Relaxed crystal structures

CaAl2Se4 (Fd-3m), relaxed in r2SCAN:
{"group": "Fd-3m", "origin": 2, "cell": {"a": 11.129}, "sites": [["Ca", "8a", 0.125, 0.125, 0.125], ["Al", "16d", 0.5, 0.5, 0.5], ["Se", "32e", 0.2667, 0.2667, 0.2667]]}

AlRhSe3 (Pna21), relaxed in r2SCAN:
{"group": "Pna2_1", "cell": {"a": 6.578, "b": 6.395, "c": 9.102}, "sites": [["Rh", "4a", 0.0382, 0.0002, 0.106], ["Al", "4a", 0.4676, 0.0018, 0.8927], ["Se", "4a", 0.3964, 0.1442, 0.1506], ["Se", "4a", 0.1026, 0.1331, 0.8486], ["Se", "4a", 0.2557, 0.7043, 0.0027]]}

ScAlSe3 (R3c), relaxed in r2SCAN:
{"group": "R3c", "cell": {"a": 6.624, "c": 17.762}, "sites": [["Al", "6a", 0, 0, 0.153], ["Sc", "6a", 0, 0, 0.3474], ["Se", "18b", 0.2995, -0.0191, 0.2495]]}

CuAlSe2 (Pna21), relaxed in r2SCAN:
{"group": "Pna2_1", "cell": {"a": 6.774, "b": 7.876, "c": 6.491}, "sites": [["Al", "4a", 0.0787, 0.1255, 0], ["Cu", "4a", 0.0905, 0.6247, 0.0065], ["Se", "4a", 0.0765, 0.1262, 0.3717], ["Se", "4a", 0.0862, 0.624, 0.3777]]}

Al2RuSe4 (Imma), no spin, relaxed in r2SCAN:
{"group": "Imma", "cell": {"a": 7.467, "b": 7.423, "c": 10.436}, "sites": [["Al", "4e", 0, 0.25, 0.129], ["Al", "4b", 0, 0, 0.5], ["Ru", "4d", 0.25, 0.25, 0.75], ["Se", "8h", 0, -0.0245, 0.2596], ["Se", "8i", 0.264, 0.25, -0.0102]]}
